Relaxed structures: R-3m Sb(0001) on P63/mmc LiNbO2(0001)

6 cells of Sb(0001) on 14 of LiNbO2(0001), with [10-10] along [4-510]; the film is strained by +2.2% and +2.2% in the plane and −3.0% along its normal. The learned potential PET-MAD placed the film on the substrate, for up to three pairs of terminations. DFT then relaxed up to 6 Å on each side of the interface, with the rest of the substrate held and the rest of the film rigid, and the same atoms of each slab alone.

The interface (Li56Nb56O112Sb48), relaxed in r2SCAN+rVV10:
272
Lattice="-1.4481 -7.5244 0 13.0327 -2.5081 0 0 0 50.4" pbc="T T F"
Li -1.404 -7.502 7.685
Li 4.388 -7.502 7.685
Li 10.181 -7.502 7.685
Li 2.94 -4.994 7.685
Li 8.733 -4.994 7.685
Li 1.492 -2.486 7.685
Li 7.285 -2.486 7.685
O 10.166 -9.181 8.518
O 2.926 -6.673 8.518
O 8.718 -6.673 8.518
O 1.478 -4.165 8.518
O 7.27 -4.165 8.518
O 0.03 -1.656 8.518
O 5.822 -1.656 8.518
O -0.019 -6.701 8.592
O 5.773 -6.701 8.592
O 11.566 -6.701 8.592
O 4.325 -4.193 8.592
O 10.118 -4.193 8.592
O 2.877 -1.685 8.592
O 8.67 -1.685 8.592
Nb 8.678 -8.367 9.843
Nb 1.438 -5.859 9.843
Nb 7.23 -5.859 9.843
Nb -0.01 -3.351 9.843
Nb 5.782 -3.351 9.843
Nb 11.575 -3.351 9.843
Nb 4.334 -0.843 9.843
Nb 5.805 -8.356 9.905
Nb 11.598 -8.356 9.905
Nb 4.357 -5.847 9.905
Nb 10.149 -5.847 9.905
Nb 2.909 -3.339 9.905
Nb 8.701 -3.339 9.905
Nb 1.461 -0.831 9.905
O 7.257 -9.188 11.216
O 10.125 -9.203 11.181
O 0.017 -6.68 11.216
O 2.885 -6.695 11.181
O 5.809 -6.68 11.216
O 8.677 -6.695 11.181
O 11.601 -6.68 11.216
O 1.437 -4.187 11.181
O 4.361 -4.172 11.216
O 7.229 -4.187 11.181
O 10.153 -4.172 11.216
O -0.012 -1.679 11.181
O 2.913 -1.664 11.216
O 5.781 -1.679 11.181
Li 1.461 -7.519 12.449
Li 7.253 -7.519 12.449
Li 0.013 -5.011 12.449
Li 5.805 -5.011 12.449
Li 11.597 -5.011 12.449
Li 4.357 -2.503 12.449
Li 10.149 -2.503 12.449
Li 4.345 -7.53 12.456
Li 10.137 -7.53 12.456
Li 2.896 -5.022 12.456
Li 8.689 -5.022 12.456
Li 1.448 -2.514 12.456
Li 7.241 -2.514 12.456
Li 0 -0.006 12.456
O 5.792 -8.361 13.72
O 8.688 -8.361 13.72
O 11.585 -8.361 13.72
O 1.448 -5.852 13.72
O 4.344 -5.852 13.72
O 7.24 -5.852 13.72
O 10.136 -5.852 13.72
O 0 -3.344 13.72
O 2.896 -3.344 13.72
O 5.792 -3.344 13.72
O 8.688 -3.344 13.72
O 11.585 -3.344 13.72
O 1.448 -0.836 13.72
O 4.344 -0.836 13.72
Nb 10.137 -9.197 15.043
Nb 0 -6.688 15.043
Nb 2.896 -6.688 15.043
Nb 5.792 -6.688 15.043
Nb 8.688 -6.688 15.043
Nb 11.585 -6.688 15.043
Nb 1.448 -4.18 15.043
Nb 4.344 -4.18 15.043
Nb 7.24 -4.18 15.043
Nb 10.136 -4.18 15.043
Nb 0 -1.672 15.043
Nb 2.896 -1.672 15.043
Nb 5.792 -1.672 15.043
Nb 8.688 -1.672 15.043
O 5.792 -8.361 16.367
O 8.688 -8.361 16.367
O 11.585 -8.361 16.367
O 1.448 -5.852 16.367
O 4.344 -5.852 16.367
O 7.24 -5.852 16.367
O 10.136 -5.852 16.367
O 0 -3.344 16.367
O 2.896 -3.344 16.367
O 5.792 -3.344 16.367
O 8.688 -3.344 16.367
O 11.585 -3.344 16.367
O 1.448 -0.836 16.367
O 4.344 -0.836 16.367
Li 1.448 -7.524 17.635
Li 4.344 -7.524 17.635
Li 7.24 -7.524 17.635
Li 10.136 -7.524 17.635
Li 0 -5.016 17.635
Li 2.896 -5.016 17.635
Li 5.792 -5.016 17.635
Li 8.688 -5.016 17.635
Li 11.585 -5.016 17.635
Li 1.448 -2.508 17.635
Li 4.344 -2.508 17.635
Li 7.24 -2.508 17.635
Li 10.136 -2.508 17.635
Li 0 0 17.635
O 10.137 -9.197 18.903
O 0 -6.688 18.903
O 2.896 -6.688 18.903
O 5.792 -6.688 18.903
O 8.688 -6.688 18.903
O 11.585 -6.688 18.903
O 1.448 -4.18 18.903
O 4.344 -4.18 18.903
O 7.24 -4.18 18.903
O 10.136 -4.18 18.903
O 0 -1.672 18.903
O 2.896 -1.672 18.903
O 5.792 -1.672 18.903
O 8.688 -1.672 18.903
Nb 5.792 -8.361 20.226
Nb 8.688 -8.361 20.226
Nb 11.585 -8.361 20.226
Nb 1.448 -5.852 20.226
Nb 4.344 -5.852 20.226
Nb 7.24 -5.852 20.226
Nb 10.136 -5.852 20.226
Nb 0 -3.344 20.226
Nb 2.896 -3.344 20.226
Nb 5.792 -3.344 20.226
Nb 8.688 -3.344 20.226
Nb 11.585 -3.344 20.226
Nb 1.448 -0.836 20.226
Nb 4.344 -0.836 20.226
O 10.137 -9.197 21.55
O 0 -6.688 21.55
O 2.896 -6.688 21.55
O 5.792 -6.688 21.55
O 8.688 -6.688 21.55
O 11.585 -6.688 21.55
O 1.448 -4.18 21.55
O 4.344 -4.18 21.55
O 7.24 -4.18 21.55
O 10.136 -4.18 21.55
O 0 -1.672 21.55
O 2.896 -1.672 21.55
O 5.792 -1.672 21.55
O 8.688 -1.672 21.55
Li 1.455 -7.521 22.82
Li 4.337 -7.531 22.827
Li 7.249 -7.521 22.828
Li 10.125 -7.528 22.826
Li 0.006 -5.011 22.819
Li 2.889 -5.023 22.824
Li 5.8 -5.013 22.826
Li 8.677 -5.022 22.83
Li 11.591 -5.011 22.82
Li 1.44 -2.514 22.822
Li 4.353 -2.503 22.823
Li 7.232 -2.514 22.831
Li 10.143 -2.504 22.823
Li 13.022 -2.512 22.822
O 2.908 -8.357 24.103
O 5.783 -8.369 24.089
O 8.692 -8.352 24.109
O 11.57 -8.365 24.075
O 4.336 -5.859 24.079
O 10.119 -5.859 24.084
O 1.458 -5.847 24.097
O 7.25 -5.846 24.113
O 8.673 -3.351 24.089
O 0.008 -3.338 24.096
O 2.887 -3.35 24.078
O 5.804 -3.338 24.111
O 11.589 -3.337 24.095
O 1.439 -0.843 24.074
Nb 10.141 -9.189 25.434
Nb -0.01 -6.691 25.378
Nb 2.902 -6.683 25.434
Nb 5.783 -6.691 25.391
Nb 11.574 -6.69 25.382
Nb 1.455 -4.173 25.432
Nb 4.334 -4.182 25.386
Nb 10.126 -4.183 25.386
Nb 0.006 -1.664 25.428
Nb 2.886 -1.674 25.384
Nb 5.798 -1.666 25.447
Nb 8.678 -1.676 25.397
Nb 8.694 -6.682 25.451
Nb 7.246 -4.173 25.451
O 8.649 -8.39 26.743
O 5.823 -8.339 26.676
O 11.614 -8.344 26.655
O 1.41 -5.881 26.724
O 7.194 -5.876 26.746
O 4.371 -5.834 26.655
O 10.177 -5.831 26.671
O -0.04 -3.362 26.723
O 5.742 -3.368 26.746
O 11.549 -3.369 26.711
O 2.924 -3.328 26.662
O 8.727 -3.328 26.675
O 4.302 -0.856 26.73
O 1.476 -0.815 26.658
Li -0.024 -5.03 27.692
Li 1.415 -7.554 27.77
Li 7.213 -7.539 27.773
Li 5.749 -5.036 27.752
Li 11.577 -5.019 27.764
Li 4.288 -2.512 27.768
Li 10.133 -2.539 27.767
Sb 7.334 -2.479 30.198
Sb 8.751 -6.668 30.256
Sb 4.445 -5.843 30.273
Sb 11.6 -3.338 30.336
Sb 2.947 -1.674 30.323
Sb 0.036 -5.031 30.413
Sb 6.353 -7.528 31.736
Sb 9.179 -4.165 31.748
Sb 4.946 -3.349 31.727
Sb 10.611 -8.352 31.78
Sb 2.025 -6.719 31.767
Sb 0.525 -2.519 31.782
Sb 8.264 -9.167 33.924
Sb 3.934 -8.326 33.918
Sb -0.408 -7.486 33.913
Sb 11.162 -5.816 33.918
Sb 6.814 -4.983 33.92
Sb 2.482 -4.138 33.91
Sb 8.751 -6.664 35.379
Sb 4.406 -5.828 35.379
Sb 0.062 -4.992 35.379
Sb 11.647 -3.32 35.379
Sb 7.302 -2.483 35.379
Sb 2.958 -1.647 35.379
Sb 10.681 -8.336 37.574
Sb 6.337 -7.5 37.574
Sb 1.993 -6.664 37.574
Sb 9.233 -4.156 37.574
Sb 4.889 -3.32 37.574
Sb 0.545 -2.483 37.574
Sb 8.268 -9.169 39.025
Sb 3.923 -8.334 39.025
Sb -0.421 -7.497 39.025
Sb 11.164 -5.825 39.025
Sb 6.819 -4.989 39.025
Sb 2.475 -4.153 39.025
Sb 8.753 -6.667 41.309
Sb 4.409 -5.831 41.309
Sb 0.064 -4.995 41.309
Sb 11.649 -3.323 41.309
Sb 7.305 -2.487 41.309
Sb 2.96 -1.651 41.309
Sb 10.687 -8.335 42.762
Sb 6.342 -7.499 42.762
Sb 1.998 -6.663 42.762
Sb 9.239 -4.155 42.762
Sb 4.894 -3.319 42.762
Sb 0.55 -2.483 42.762

The strained slab of R-3m Sb(0001) alone (Sb48), relaxed in r2SCAN+rVV10:
48
Lattice="-1.4481 -7.5244 0 13.0327 -2.5081 0 0 0 25.6" pbc="T T F"
Sb 8.746 -6.688 6.496
Sb 4.402 -5.851 6.496
Sb 0.058 -5.015 6.496
Sb 11.642 -3.343 6.496
Sb 7.298 -2.507 6.496
Sb 2.954 -1.671 6.496
Sb 10.679 -8.352 7.988
Sb 6.334 -7.516 7.988
Sb 1.99 -6.68 7.988
Sb 9.23 -4.172 7.988
Sb 4.886 -3.336 7.988
Sb 0.542 -2.5 7.988
Sb 8.263 -9.189 10.235
Sb 3.919 -8.353 10.235
Sb -0.425 -7.517 10.235
Sb 11.159 -5.845 10.235
Sb 6.815 -5.009 10.235
Sb 2.471 -4.173 10.235
Sb 8.747 -6.674 11.704
Sb 4.403 -5.838 11.704
Sb 0.059 -5.002 11.704
Sb 11.643 -3.33 11.704
Sb 7.299 -2.494 11.704
Sb 2.955 -1.657 11.704
Sb 10.678 -8.346 13.899
Sb 6.333 -7.51 13.899
Sb 1.989 -6.674 13.899
Sb 9.23 -4.166 13.899
Sb 4.886 -3.33 13.899
Sb 0.541 -2.494 13.899
Sb 8.264 -9.18 15.35
Sb 3.92 -8.344 15.35
Sb -0.425 -7.508 15.35
Sb 11.16 -5.835 15.35
Sb 6.816 -4.999 15.35
Sb 2.472 -4.163 15.35
Sb 8.749 -6.677 17.634
Sb 4.405 -5.841 17.634
Sb 0.061 -5.005 17.634
Sb 11.645 -3.333 17.634
Sb 7.301 -2.497 17.634
Sb 2.957 -1.661 17.634
Sb 10.683 -8.345 19.087
Sb 6.339 -7.509 19.087
Sb 1.995 -6.673 19.087
Sb 9.235 -4.165 19.087
Sb 4.891 -3.329 19.087
Sb 0.547 -2.493 19.087
